Relaxed structures from a DFT study of S at the Σ7 (321)[-111] symmetric tilt grain boundary in fcc Ir

They can include metastable forms and reference structures, such as a clean host or a free molecule. Learned potentials proposed many of the starting structures, and made any amorphous part.

A periodic cell (143 Ir and 1 S atoms), relaxed in r2SCAN with the first 24 atoms held:
144
Lattice="8.8796 -4.1531 0 2.2199 8.3061 0 0 0 25.2326" pbc="T T T"
Ir 6.044 -2.515 0.535
Ir 3.824 1.638 0.535
Ir 1.605 5.791 0.535
Ir 3.997 -0.877 0.887
Ir 1.778 3.276 0.887
Ir 8.437 3.276 0.887
Ir 1.645 0.376 1.403
Ir 8.305 0.376 1.403
Ir 6.084 4.529 1.403
Ir 8.294 -2.226 1.959
Ir 6.074 1.927 1.959
Ir 3.854 6.08 1.959
Ir 4.964 -2.226 23.273
Ir 2.744 1.927 23.273
Ir 9.404 1.927 23.273
Ir 4.974 0.376 23.83
Ir 2.755 4.529 23.83
Ir 9.414 4.529 23.83
Ir 7.328 -0.877 24.346
Ir 5.107 3.276 24.346
Ir 2.888 7.429 24.346
Ir 0.495 1.638 24.697
Ir 7.154 1.638 24.697
Ir 4.934 5.791 24.697
Ir 6.112 -0.735 2.468
Ir 3.893 3.415 2.47
Ir 10.553 3.417 2.469
Ir 3.883 0.736 2.975
Ir 1.663 4.891 2.975
Ir 8.325 4.892 2.976
Ir 1.663 2.223 3.467
Ir 8.323 2.225 3.469
Ir 6.104 6.376 3.469
Ir 1.676 -0.441 4.002
Ir 8.338 -0.435 3.995
Ir 6.117 3.718 3.998
Ir 8.334 -3.105 4.505
Ir 6.114 1.045 4.504
Ir 3.895 5.199 4.499
Ir 6.123 -1.626 5.04
Ir 3.905 2.525 5.036
Ir 10.561 2.526 5.036
Ir 1.685 4.002 5.547
Ir 8.344 4.005 5.548
Ir 3.907 -0.139 5.558
Ir 1.673 1.344 6.025
Ir 8.334 1.341 6.028
Ir 6.113 5.496 6.028
Ir 8.352 -1.317 6.577
Ir 6.135 2.838 6.58
Ir 3.913 6.995 6.572
Ir 6.135 0.173 7.067
Ir 3.9 4.333 7.059
Ir 10.56 4.325 7.066
Ir 6.121 -2.503 7.568
Ir 3.903 1.645 7.565
Ir 1.681 5.805 7.562
Ir 3.912 -1.023 8.118
Ir 1.7 3.136 8.103
Ir 8.355 3.125 8.108
Ir 1.687 0.465 8.606
Ir 8.35 0.456 8.622
Ir 6.116 4.613 8.619
Ir 8.363 -2.203 9.143
Ir 6.146 1.948 9.141
Ir 3.931 6.106 9.133
Ir 6.148 -0.713 9.633
Ir 3.927 3.435 9.605
Ir 10.596 3.421 9.637
Ir 3.905 0.774 10.147
Ir 1.706 4.9 10.109
Ir 8.348 4.916 10.126
Ir 6.157 6.382 10.643
Ir 8.388 2.246 10.673
Ir 1.733 2.272 10.657
Ir 8.364 -0.362 11.213
Ir 1.712 -0.326 11.167
Ir 6.186 3.766 11.169
Ir 8.214 -3.281 11.719
Ir 5.99 0.877 11.73
Ir 6.178 -1.635 12.075
Ir 3.964 2.587 12.071
Ir 1.793 6.661 12.084
S 3.403 4.919 12.296
Ir 4.955 6.566 13.059
Ir 9.471 -1.646 13.153
Ir 7.253 2.514 13.152
Ir 2.65 0.854 13.473
Ir 9.289 0.888 13.52
Ir 7.083 5.039 13.498
Ir 4.964 -0.425 13.998
Ir 9.437 3.752 14.01
Ir 2.743 3.727 14.112
Ir 7.219 -1.947 14.571
Ir 4.996 2.204 14.568
Ir 2.756 6.385 14.631
Ir 0.545 0.723 15.079
Ir 7.169 0.72 15.079
Ir 4.973 4.883 15.113
Ir 2.756 -0.755 15.575
Ir 9.402 -0.754 15.604
Ir 7.193 3.409 15.586
Ir 4.978 -2.232 16.085
Ir 2.762 1.906 16.105
Ir 9.405 1.922 16.1
Ir 4.965 0.423 16.604
Ir 2.747 4.583 16.646
Ir 9.412 4.582 16.605
Ir 7.192 -1.054 17.125
Ir 4.98 3.094 17.125
Ir 2.754 7.256 17.142
Ir 0.531 1.623 17.66
Ir 7.185 1.625 17.658
Ir 4.972 5.777 17.667
Ir 2.751 0.131 18.164
Ir 9.411 0.148 18.17
Ir 7.195 4.301 18.165
Ir 4.985 -1.343 18.651
Ir 2.769 2.808 18.659
Ir 9.424 2.816 18.657
Ir 7.191 -2.835 19.194
Ir 4.97 1.313 19.196
Ir 2.75 5.47 19.205
Ir 0.543 -0.169 19.69
Ir 7.202 -0.169 19.682
Ir 4.986 3.981 19.686
Ir 9.427 -1.647 20.19
Ir 7.208 2.506 20.189
Ir 4.988 6.657 20.195
Ir 2.761 1.024 20.724
Ir 9.422 1.03 20.729
Ir 7.202 5.183 20.727
Ir 4.988 -0.452 21.237
Ir 2.769 3.701 21.235
Ir 9.427 3.704 21.236
Ir 7.199 -1.941 21.759
Ir 4.978 2.21 21.758
Ir 2.758 6.365 21.767
Ir 0.541 0.729 22.259
Ir 7.2 0.729 22.257
Ir 4.979 4.882 22.257
Ir 2.774 -0.745 22.763
Ir 9.434 -0.745 22.759
Ir 7.214 3.408 22.76

A periodic cell (143 Ir and 1 S atoms), relaxed in r2SCAN with the first 24 atoms held:
144
Lattice="8.8796 -4.1531 0 2.2199 8.3061 0 0 0 25.2326" pbc="T T T"
Ir 6.044 -2.515 0.535
Ir 3.824 1.638 0.535
Ir 1.605 5.791 0.535
Ir 3.997 -0.877 0.887
Ir 1.778 3.276 0.887
Ir 8.437 3.276 0.887
Ir 1.645 0.376 1.403
Ir 8.305 0.376 1.403
Ir 6.084 4.529 1.403
Ir 8.294 -2.226 1.959
Ir 6.074 1.927 1.959
Ir 3.854 6.08 1.959
Ir 4.964 -2.226 23.273
Ir 2.744 1.927 23.273
Ir 9.404 1.927 23.273
Ir 4.974 0.376 23.83
Ir 2.755 4.529 23.83
Ir 9.414 4.529 23.83
Ir 7.328 -0.877 24.346
Ir 5.107 3.276 24.346
Ir 2.888 7.429 24.346
Ir 0.495 1.638 24.697
Ir 7.154 1.638 24.697
Ir 4.934 5.791 24.697
Ir 6.108 -0.741 2.468
Ir 3.886 3.412 2.47
Ir 10.548 3.408 2.472
Ir 3.877 0.733 2.975
Ir 1.658 4.883 2.976
Ir 8.316 4.883 2.973
Ir 1.655 2.216 3.471
Ir 8.314 2.211 3.477
Ir 6.095 6.37 3.469
Ir 1.666 -0.446 3.995
Ir 8.326 -0.445 3.99
Ir 6.105 3.709 3.992
Ir 8.322 -3.115 4.498
Ir 6.097 1.034 4.502
Ir 3.88 5.186 4.503
Ir 6.109 -1.639 5.038
Ir 3.89 2.514 5.04
Ir 10.554 2.518 5.043
Ir 3.887 -0.164 5.541
Ir 1.668 3.988 5.548
Ir 8.327 3.99 5.537
Ir 1.656 1.324 6.033
Ir 8.317 1.326 6.02
Ir 6.095 5.475 6.027
Ir 8.333 -1.334 6.576
Ir 6.117 2.82 6.576
Ir 3.904 6.968 6.584
Ir 6.102 0.156 7.064
Ir 3.882 4.305 7.065
Ir 10.543 4.3 7.052
Ir 6.104 -2.518 7.558
Ir 3.879 1.631 7.566
Ir 1.66 5.785 7.573
Ir 3.881 -1.053 8.096
Ir 1.653 3.107 8.121
Ir 8.335 3.111 8.096
Ir 1.667 0.43 8.61
Ir 8.302 0.43 8.578
Ir 6.109 4.592 8.61
Ir 8.332 -2.226 9.127
Ir 6.12 1.919 9.141
Ir 3.89 6.074 9.152
Ir 6.104 -0.746 9.614
Ir 3.898 3.414 9.637
Ir 10.561 3.426 9.62
Ir 3.894 0.728 10.128
Ir 8.339 4.909 10.121
Ir 1.644 4.86 10.16
Ir 1.711 2.176 10.643
Ir 8.321 2.254 10.664
Ir 6.146 6.375 10.668
Ir 1.706 -0.385 11.209
Ir 6.131 3.776 11.2
S 8.86 0.147 11.645
Ir 8.225 -3.268 11.696
Ir 5.999 0.859 11.712
Ir 3.782 5.016 11.737
Ir 6.242 -1.649 12.051
Ir 3.986 2.503 12.081
Ir 10.642 2.553 12.075
Ir 9.471 -1.617 13.117
Ir 7.262 2.523 13.157
Ir 5.066 6.671 13.152
Ir 2.673 0.893 13.505
Ir 7.135 5.071 13.513
Ir 9.42 0.998 13.662
Ir 5.039 -0.379 13.991
Ir 2.819 3.757 14.025
Ir 9.465 3.763 14.034
Ir 7.241 -1.915 14.575
Ir 5.031 2.225 14.578
Ir 2.819 6.388 14.58
Ir 0.557 0.752 15.089
Ir 7.223 0.752 15.112
Ir 5.002 4.902 15.095
Ir 2.797 -0.725 15.593
Ir 9.445 -0.748 15.614
Ir 7.224 3.434 15.587
Ir 5.009 -2.211 16.096
Ir 2.788 1.936 16.094
Ir 9.445 1.952 16.149
Ir 5.001 0.451 16.619
Ir 2.783 4.6 16.621
Ir 9.436 4.606 16.625
Ir 7.222 -1.035 17.127
Ir 5.003 3.12 17.126
Ir 2.787 7.278 17.124
Ir 0.554 1.638 17.668
Ir 7.216 1.648 17.669
Ir 4.995 5.797 17.664
Ir 2.778 0.164 18.171
Ir 9.436 0.163 18.174
Ir 7.215 4.32 18.174
Ir 5.009 -1.323 18.654
Ir 2.789 2.828 18.656
Ir 9.45 2.837 18.681
Ir 7.211 -2.821 19.204
Ir 4.991 1.332 19.2
Ir 2.772 5.487 19.201
Ir 0.564 -0.158 19.691
Ir 7.221 -0.156 19.689
Ir 5.002 3.999 19.686
Ir 9.444 -1.635 20.194
Ir 7.223 2.522 20.195
Ir 5.004 6.672 20.193
Ir 2.775 1.041 20.731
Ir 9.436 1.04 20.731
Ir 7.215 5.195 20.731
Ir 5 -0.44 21.237
Ir 2.78 3.711 21.237
Ir 9.441 3.715 21.245
Ir 7.208 -1.931 21.764
Ir 4.988 2.22 21.761
Ir 2.768 6.371 21.767
Ir 0.549 0.734 22.26
Ir 7.209 0.735 22.258
Ir 4.988 4.888 22.258
Ir 2.78 -0.739 22.763
Ir 9.44 -0.74 22.763
Ir 7.219 3.414 22.764

A periodic cell (143 Ir and 1 S atoms), relaxed in r2SCAN with the first 24 atoms held:
144
Lattice="8.8796 -4.1531 0 2.2199 8.3061 0 0 0 25.2326" pbc="T T T"
Ir 6.044 -2.515 0.535
Ir 3.824 1.638 0.535
Ir 1.605 5.791 0.535
Ir 3.997 -0.877 0.887
Ir 1.778 3.276 0.887
Ir 8.437 3.276 0.887
Ir 1.645 0.376 1.403
Ir 8.305 0.376 1.403
Ir 6.084 4.529 1.403
Ir 8.294 -2.226 1.959
Ir 6.074 1.927 1.959
Ir 3.854 6.08 1.959
Ir 4.964 -2.226 23.273
Ir 2.744 1.927 23.273
Ir 9.404 1.927 23.273
Ir 4.974 0.376 23.83
Ir 2.755 4.529 23.83
Ir 9.414 4.529 23.83
Ir 7.328 -0.877 24.346
Ir 5.107 3.276 24.346
Ir 2.888 7.429 24.346
Ir 0.495 1.638 24.697
Ir 7.154 1.638 24.697
Ir 4.934 5.791 24.697
Ir 6.106 -0.742 2.47
Ir 3.888 3.412 2.471
Ir 10.547 3.413 2.472
Ir 3.875 0.731 2.975
Ir 1.657 4.886 2.975
Ir 8.317 4.886 2.976
Ir 1.653 2.212 3.469
Ir 8.313 2.218 3.471
Ir 6.093 6.371 3.472
Ir 1.667 -0.444 3.995
Ir 8.325 -0.442 3.989
Ir 6.106 3.711 3.998
Ir 8.321 -3.121 4.518
Ir 6.099 1.037 4.504
Ir 3.88 5.189 4.504
Ir 6.107 -1.635 5.041
Ir 3.885 2.514 5.04
Ir 10.548 2.513 5.037
Ir 3.883 -0.16 5.55
Ir 1.664 3.99 5.538
Ir 8.323 3.991 5.545
Ir 1.656 1.338 6.045
Ir 8.313 1.325 6.032
Ir 6.091 5.482 6.034
Ir 8.328 -1.329 6.571
Ir 6.112 2.823 6.58
Ir 3.891 6.974 6.58
Ir 6.096 0.16 7.066
Ir 3.879 4.309 7.061
Ir 10.539 4.312 7.059
Ir 6.092 -2.515 7.565
Ir 3.873 1.631 7.567
Ir 1.652 5.783 7.564
Ir 3.885 -1.045 8.109
Ir 1.664 3.108 8.103
Ir 8.318 3.111 8.1
Ir 1.661 0.432 8.617
Ir 8.317 0.449 8.616
Ir 6.1 4.592 8.614
Ir 8.328 -2.214 9.127
Ir 6.091 1.926 9.147
Ir 3.878 6.08 9.163
Ir 6.118 -0.733 9.64
Ir 3.884 3.422 9.638
Ir 10.56 3.41 9.585
Ir 3.873 0.737 10.146
Ir 1.678 4.866 10.1
Ir 8.327 4.894 10.121
Ir 1.68 2.213 10.672
Ir 8.334 2.246 10.67
Ir 6.13 6.372 10.668
Ir 1.73 -0.389 11.21
Ir 8.362 -0.393 11.206
Ir 6.109 3.788 11.223
Ir 8.259 -3.233 11.652
Ir 5.986 0.864 11.737
Ir 3.793 5.044 11.725
Ir 6.168 -1.645 12.079
Ir 3.939 2.514 12.082
S 10.098 2.806 12.069
Ir 9.518 -1.607 13.163
Ir 7.25 2.52 13.165
Ir 5.046 6.667 13.163
Ir 2.659 0.869 13.499
Ir 9.41 0.966 13.49
Ir 7.106 5.04 13.513
Ir 5.026 -0.376 14.024
Ir 2.808 3.793 14.017
Ir 9.474 3.755 14.033
Ir 7.259 -1.923 14.568
Ir 5.023 2.229 14.577
Ir 2.832 6.365 14.632
Ir 0.554 0.745 15.089
Ir 7.238 0.741 15.082
Ir 5.003 4.895 15.104
Ir 2.799 -0.726 15.598
Ir 9.449 -0.729 15.597
Ir 7.219 3.42 15.605
Ir 5.015 -2.217 16.091
Ir 2.794 1.936 16.088
Ir 9.458 1.936 16.104
Ir 5.014 0.446 16.612
Ir 2.781 4.589 16.631
Ir 9.438 4.604 16.626
Ir 7.226 -1.034 17.123
Ir 5.005 3.113 17.131
Ir 2.79 7.276 17.133
Ir 0.556 1.646 17.661
Ir 7.22 1.642 17.663
Ir 5 5.794 17.666
Ir 2.782 0.163 18.17
Ir 9.437 0.163 18.173
Ir 7.22 4.318 18.174
Ir 5.013 -1.323 18.653
Ir 2.788 2.827 18.656
Ir 9.449 2.829 18.653
Ir 7.21 -2.82 19.209
Ir 4.992 1.33 19.2
Ir 2.774 5.484 19.203
Ir 0.564 -0.154 19.682
Ir 7.225 -0.157 19.685
Ir 5.005 3.996 19.687
Ir 9.445 -1.636 20.195
Ir 7.226 2.518 20.191
Ir 5.006 6.672 20.193
Ir 2.777 1.038 20.731
Ir 9.438 1.04 20.73
Ir 7.216 5.194 20.73
Ir 5.001 -0.442 21.237
Ir 2.782 3.71 21.236
Ir 9.443 3.711 21.237
Ir 7.209 -1.935 21.762
Ir 4.989 2.218 21.763
Ir 2.77 6.372 21.763
Ir 0.549 0.733 22.26
Ir 7.209 0.735 22.258
Ir 4.989 4.888 22.258
Ir 2.78 -0.74 22.764
Ir 9.44 -0.741 22.761
Ir 7.22 3.413 22.761

A periodic cell (143 Ir and 1 S atoms), relaxed in r2SCAN with the first 24 atoms held:
144
Lattice="8.8796 -4.1531 0 2.2199 8.3061 0 0 0 25.2326" pbc="T T T"
Ir 6.044 -2.515 0.535
Ir 3.824 1.638 0.535
Ir 1.605 5.791 0.535
Ir 3.997 -0.877 0.887
Ir 1.778 3.276 0.887
Ir 8.437 3.276 0.887
Ir 1.645 0.376 1.403
Ir 8.305 0.376 1.403
Ir 6.084 4.529 1.403
Ir 8.294 -2.226 1.959
Ir 6.074 1.927 1.959
Ir 3.854 6.08 1.959
Ir 4.964 -2.226 23.273
Ir 2.744 1.927 23.273
Ir 9.404 1.927 23.273
Ir 4.974 0.376 23.83
Ir 2.755 4.529 23.83
Ir 9.414 4.529 23.83
Ir 7.328 -0.877 24.346
Ir 5.107 3.276 24.346
Ir 2.888 7.429 24.346
Ir 0.495 1.638 24.697
Ir 7.154 1.638 24.697
Ir 4.934 5.791 24.697
Ir 6.112 -0.74 2.466
Ir 3.892 3.414 2.465
Ir 10.551 3.413 2.466
Ir 3.879 0.734 2.972
Ir 1.661 4.882 2.979
Ir 8.32 4.884 2.971
Ir 1.658 2.219 3.46
Ir 8.32 2.216 3.467
Ir 6.101 6.371 3.464
Ir 1.674 -0.441 3.987
Ir 8.331 -0.446 3.994
Ir 6.113 3.708 3.989
Ir 8.331 -3.117 4.501
Ir 6.108 1.036 4.501
Ir 3.892 5.198 4.508
Ir 6.119 -1.639 5.032
Ir 3.896 2.515 5.028
Ir 10.559 2.517 5.032
Ir 3.898 -0.159 5.539
Ir 1.679 3.995 5.533
Ir 8.339 3.988 5.537
Ir 1.664 1.331 6.023
Ir 8.326 1.324 6.027
Ir 6.123 5.484 6.023
Ir 8.351 -1.33 6.574
Ir 6.122 2.821 6.572
Ir 3.906 6.966 6.558
Ir 3.89 4.304 7.048
Ir 6.118 0.154 7.057
Ir 10.558 4.318 7.055
Ir 6.103 -2.529 7.56
Ir 3.876 1.648 7.561
Ir 1.672 5.782 7.56
Ir 3.904 -1.031 8.101
Ir 1.689 3.102 8.115
Ir 8.342 3.11 8.094
Ir 8.363 0.419 8.617
Ir 1.677 0.454 8.574
Ir 6.128 4.603 8.602
Ir 8.362 -2.225 9.135
Ir 6.133 1.93 9.135
Ir 3.9 6.077 9.098
Ir 6.147 -0.747 9.622
Ir 3.934 3.436 9.6
Ir 10.559 3.436 9.618
Ir 3.938 0.753 10.072
Ir 1.677 4.891 10.112
Ir 8.342 4.905 10.122
Ir 8.363 2.223 10.653
Ir 6.131 6.39 10.655
Ir 1.66 -0.453 11.096
Ir 8.365 -0.379 11.186
Ir 6.172 3.807 11.19
S 2.041 1.721 11.581
Ir 6.054 0.869 11.696
Ir 3.79 5.042 11.682
Ir 8.135 -3.33 11.758
Ir 6.169 -1.638 12.072
Ir 4.09 2.541 12.1
Ir 10.609 2.483 12.078
Ir 9.428 -1.629 13.168
Ir 7.256 2.525 13.158
Ir 5.055 6.693 13.159
Ir 9.306 0.893 13.521
Ir 7.109 5.049 13.521
Ir 2.743 0.977 13.665
Ir 5.018 -0.384 14.022
Ir 2.794 3.778 14.005
Ir 9.452 3.754 14.035
Ir 7.207 -1.937 14.587
Ir 5.02 2.234 14.599
Ir 2.797 6.382 14.574
Ir 0.53 0.734 15.126
Ir 7.201 0.744 15.105
Ir 4.981 4.904 15.093
Ir 2.763 -0.748 15.617
Ir 9.419 -0.732 15.605
Ir 7.215 3.423 15.602
Ir 4.984 -2.219 16.109
Ir 2.765 1.942 16.139
Ir 9.432 1.936 16.106
Ir 4.985 0.445 16.632
Ir 2.76 4.598 16.623
Ir 9.421 4.599 16.634
Ir 7.202 -1.038 17.131
Ir 4.991 3.121 17.134
Ir 2.771 7.265 17.133
Ir 0.539 1.642 17.679
Ir 7.202 1.639 17.67
Ir 4.979 5.781 17.681
Ir 2.763 0.16 18.183
Ir 9.421 0.16 18.173
Ir 7.202 4.313 18.177
Ir 4.995 -1.329 18.663
Ir 2.777 2.829 18.669
Ir 9.437 2.824 18.662
Ir 7.199 -2.825 19.207
Ir 4.983 1.328 19.206
Ir 2.758 5.479 19.206
Ir 0.551 -0.161 19.693
Ir 7.213 -0.16 19.691
Ir 4.992 3.991 19.696
Ir 9.435 -1.636 20.201
Ir 7.215 2.515 20.199
Ir 4.995 6.668 20.199
Ir 2.769 1.038 20.734
Ir 9.426 1.037 20.734
Ir 7.206 5.19 20.734
Ir 4.993 -0.444 21.24
Ir 2.773 3.71 21.249
Ir 9.433 3.708 21.24
Ir 7.203 -1.936 21.765
Ir 4.983 2.218 21.765
Ir 2.762 6.37 21.764
Ir 0.544 0.733 22.261
Ir 7.202 0.732 22.262
Ir 4.983 4.886 22.263
Ir 2.777 -0.741 22.765
Ir 9.436 -0.74 22.767
Ir 7.217 3.413 22.765

A periodic cell (144 Ir and 1 S atoms), relaxed in r2SCAN with the first 24 atoms held:
145
Lattice="8.8796 -4.1531 0 2.2199 8.3061 0 0 0 25.2326" pbc="T T T"
Ir 6.044 -2.515 0.535
Ir 3.824 1.638 0.535
Ir 1.605 5.791 0.535
Ir 3.997 -0.877 0.887
Ir 1.778 3.276 0.887
Ir 8.437 3.276 0.887
Ir 1.645 0.376 1.403
Ir 8.305 0.376 1.403
Ir 6.084 4.529 1.403
Ir 8.294 -2.226 1.959
Ir 6.074 1.927 1.959
Ir 3.854 6.08 1.959
Ir 4.964 -2.226 23.273
Ir 2.744 1.927 23.273
Ir 9.404 1.927 23.273
Ir 4.974 0.376 23.83
Ir 2.755 4.529 23.83
Ir 9.414 4.529 23.83
Ir 7.328 -0.877 24.346
Ir 5.107 3.276 24.346
Ir 2.888 7.429 24.346
Ir 0.495 1.638 24.697
Ir 7.154 1.638 24.697
Ir 4.934 5.791 24.697
Ir 6.112 -0.737 2.462
Ir 3.892 3.414 2.463
Ir 10.552 3.415 2.461
Ir 3.879 0.734 2.968
Ir 1.661 4.884 2.968
Ir 8.32 4.889 2.971
Ir 1.66 2.22 3.462
Ir 8.318 2.223 3.455
Ir 6.1 6.372 3.459
Ir 1.673 -0.438 3.978
Ir 8.333 -0.437 3.983
Ir 6.113 3.713 3.985
Ir 8.33 -3.108 4.493
Ir 6.107 1.04 4.493
Ir 3.889 5.194 4.492
Ir 6.119 -1.63 5.027
Ir 3.899 2.518 5.026
Ir 10.555 2.526 5.002
Ir 3.894 -0.16 5.528
Ir 1.678 3.995 5.53
Ir 8.338 3.999 5.531
Ir 1.668 1.331 6.019
Ir 8.325 1.338 6.011
Ir 6.108 5.484 6.014
Ir 8.346 -1.321 6.557
Ir 6.126 2.829 6.562
Ir 3.902 6.978 6.55
Ir 6.114 0.167 7.045
Ir 3.893 4.316 7.042
Ir 10.553 4.323 7.045
Ir 6.114 -2.51 7.547
Ir 3.894 1.636 7.546
Ir 1.668 5.812 7.515
Ir 3.898 -1.039 8.083
Ir 1.694 3.121 8.072
Ir 8.341 3.125 8.086
Ir 1.687 0.454 8.59
Ir 8.336 0.463 8.575
Ir 6.119 4.601 8.591
Ir 8.349 -2.218 9.104
Ir 6.134 1.94 9.119
Ir 3.911 6.101 9.078
Ir 6.117 -0.733 9.596
Ir 3.939 3.395 9.593
Ir 10.556 3.43 9.601
Ir 3.913 0.732 10.116
Ir 1.652 4.935 10.059
Ir 8.33 4.909 10.115
Ir 6.14 6.391 10.648
Ir 1.714 2.204 10.67
Ir 8.337 2.255 10.667
Ir 8.286 -0.414 11.139
Ir 1.718 -0.383 11.2
Ir 6.18 3.794 11.202
Ir 3.881 5.125 11.601
Ir 8.212 -3.238 11.667
Ir 6.049 0.889 11.687
Ir 6.16 -1.63 12.07
Ir 4.05 2.478 12.067
Ir 10.61 2.612 12.076
S 1.857 4.079 12.152
Ir 9.432 -1.709 13.198
Ir 7.265 2.518 13.177
Ir 5.077 6.679 13.174
Ir 2.707 0.895 13.547
Ir 7.126 5.052 13.545
Ir 9.34 0.971 13.615
Ir 5.035 -0.392 14.046
Ir 2.871 3.686 14.14
Ir 9.451 3.756 14.053
Ir 7.218 -1.934 14.603
Ir 5.023 2.207 14.597
Ir 2.808 6.386 14.592
Ir 0.55 0.721 15.133
Ir 7.212 0.731 15.122
Ir 5.001 4.901 15.119
Ir 2.781 -0.751 15.626
Ir 7.22 3.413 15.623
Ir 9.409 -0.768 15.671
Ir 4.993 -2.227 16.122
Ir 2.77 1.908 16.14
Ir 9.44 1.931 16.133
Ir 4.988 0.437 16.65
Ir 2.768 4.592 16.649
Ir 9.427 4.591 16.645
Ir 4.998 3.108 17.149
Ir 7.209 -1.045 17.151
Ir 2.778 7.254 17.158
Ir 0.546 1.624 17.695
Ir 7.206 1.634 17.685
Ir 4.987 5.785 17.69
Ir 2.771 0.15 18.196
Ir 9.431 0.157 18.191
Ir 7.21 4.309 18.188
Ir 5 -1.335 18.676
Ir 2.783 2.818 18.676
Ir 9.441 2.821 18.677
Ir 7.204 -2.831 19.22
Ir 4.987 1.323 19.217
Ir 2.766 5.472 19.225
Ir 0.558 -0.169 19.704
Ir 7.216 -0.163 19.701
Ir 4.998 3.989 19.701
Ir 9.438 -1.642 20.21
Ir 7.218 2.512 20.207
Ir 4.994 6.661 20.216
Ir 2.772 1.034 20.741
Ir 9.432 1.035 20.742
Ir 7.211 5.187 20.741
Ir 4.997 -0.446 21.248
Ir 2.777 3.705 21.251
Ir 9.436 3.707 21.252
Ir 7.205 -1.937 21.773
Ir 4.986 2.214 21.773
Ir 2.764 6.367 21.78
Ir 0.546 0.731 22.264
Ir 7.205 0.732 22.264
Ir 4.984 4.882 22.266
Ir 2.778 -0.742 22.772
Ir 9.438 -0.742 22.77
Ir 7.217 3.412 22.771

A periodic cell (143 Ir and 1 S atoms), relaxed in r2SCAN with the first 24 atoms held:
144
Lattice="8.8796 -4.1531 0 2.2199 8.3061 0 0 0 25.2326" pbc="T T T"
Ir 6.044 -2.515 0.535
Ir 3.824 1.638 0.535
Ir 1.605 5.791 0.535
Ir 3.997 -0.877 0.887
Ir 1.778 3.276 0.887
Ir 8.437 3.276 0.887
Ir 1.645 0.376 1.403
Ir 8.305 0.376 1.403
Ir 6.084 4.529 1.403
Ir 8.294 -2.226 1.959
Ir 6.074 1.927 1.959
Ir 3.854 6.08 1.959
Ir 4.964 -2.226 23.273
Ir 2.744 1.927 23.273
Ir 9.404 1.927 23.273
Ir 4.974 0.376 23.83
Ir 2.755 4.529 23.83
Ir 9.414 4.529 23.83
Ir 7.328 -0.877 24.346
Ir 5.107 3.276 24.346
Ir 2.888 7.429 24.346
Ir 0.495 1.638 24.697
Ir 7.154 1.638 24.697
Ir 4.934 5.791 24.697
Ir 6.108 -0.738 2.468
Ir 3.888 3.415 2.472
Ir 10.549 3.411 2.482
Ir 3.877 0.734 2.975
Ir 1.657 4.886 2.975
Ir 8.315 4.89 2.974
Ir 1.656 2.222 3.467
Ir 8.313 2.22 3.468
Ir 6.096 6.373 3.472
Ir 1.673 -0.428 4.005
Ir 8.33 -0.437 3.998
Ir 6.108 3.713 3.995
Ir 8.325 -3.106 4.501
Ir 6.102 1.042 4.501
Ir 3.884 5.196 4.507
Ir 6.115 -1.634 5.037
Ir 3.892 2.523 5.042
Ir 10.556 2.527 5.027
Ir 3.903 -0.156 5.548
Ir 8.332 3.997 5.544
Ir 1.67 4.002 5.556
Ir 1.658 1.331 6.034
Ir 8.319 1.335 6.034
Ir 6.101 5.481 6.034
Ir 8.344 -1.316 6.57
Ir 6.116 2.827 6.579
Ir 3.898 6.979 6.58
Ir 6.094 0.154 7.066
Ir 3.868 4.325 7.077
Ir 10.545 4.321 7.066
Ir 6.11 -2.507 7.569
Ir 3.876 1.636 7.562
Ir 1.66 5.804 7.571
Ir 3.894 -1.036 8.106
Ir 1.677 3.138 8.111
Ir 8.347 3.114 8.104
Ir 1.664 0.451 8.614
Ir 8.321 0.46 8.604
Ir 6.11 4.602 8.615
Ir 8.354 -2.179 9.136
Ir 6.119 1.93 9.131
Ir 3.892 6.098 9.114
Ir 6.125 -0.727 9.639
Ir 3.951 3.385 9.612
Ir 10.548 3.434 9.616
Ir 3.887 0.726 10.137
Ir 8.335 4.911 10.13
Ir 8.291 2.293 10.643
Ir 1.721 2.218 10.686
Ir 6.131 6.382 10.668
S 1.683 4.606 10.827
Ir 1.669 -0.418 11.18
Ir 8.359 -0.328 11.212
Ir 6.139 3.792 11.222
Ir 8.206 -3.297 11.734
Ir 6.01 0.873 11.721
Ir 3.806 5.014 11.686
Ir 10.576 2.506 12.049
Ir 6.185 -1.639 12.078
Ir 3.979 2.495 12.076
Ir 5.058 6.672 13.148
Ir 9.484 -1.667 13.167
Ir 7.28 2.507 13.159
Ir 2.672 0.881 13.514
Ir 7.111 5.036 13.509
Ir 9.335 0.879 13.553
Ir 5.02 -0.392 14.022
Ir 2.807 3.736 14.041
Ir 9.462 3.756 14.017
Ir 7.239 -1.942 14.577
Ir 5.027 2.214 14.577
Ir 2.803 6.359 14.565
Ir 0.55 0.723 15.096
Ir 7.212 0.728 15.09
Ir 4.99 4.888 15.087
Ir 9.44 -0.755 15.606
Ir 2.78 -0.745 15.595
Ir 7.22 3.415 15.596
Ir 5.001 -2.226 16.093
Ir 2.784 1.921 16.098
Ir 9.442 1.926 16.093
Ir 4.993 0.435 16.618
Ir 2.772 4.588 16.619
Ir 9.43 4.587 16.618
Ir 7.216 -1.048 17.125
Ir 4.999 3.109 17.122
Ir 2.776 7.256 17.124
Ir 0.548 1.626 17.665
Ir 7.208 1.63 17.662
Ir 4.988 5.784 17.663
Ir 2.769 0.151 18.168
Ir 9.431 0.151 18.172
Ir 7.211 4.306 18.169
Ir 5.002 -1.335 18.654
Ir 2.784 2.817 18.653
Ir 9.443 2.816 18.654
Ir 7.206 -2.832 19.2
Ir 4.987 1.322 19.198
Ir 2.765 5.473 19.201
Ir 0.558 -0.169 19.684
Ir 7.218 -0.166 19.684
Ir 4.998 3.987 19.685
Ir 9.44 -1.644 20.192
Ir 7.22 2.51 20.19
Ir 5 6.662 20.193
Ir 2.773 1.033 20.727
Ir 9.432 1.033 20.729
Ir 7.212 5.186 20.728
Ir 4.997 -0.448 21.235
Ir 2.778 3.705 21.236
Ir 9.438 3.705 21.237
Ir 7.206 -1.939 21.762
Ir 4.986 2.214 21.761
Ir 2.765 6.367 21.763
Ir 0.546 0.73 22.256
Ir 7.206 0.731 22.258
Ir 4.986 4.883 22.258
Ir 2.778 -0.743 22.761
Ir 9.438 -0.743 22.761
Ir 7.217 3.41 22.761
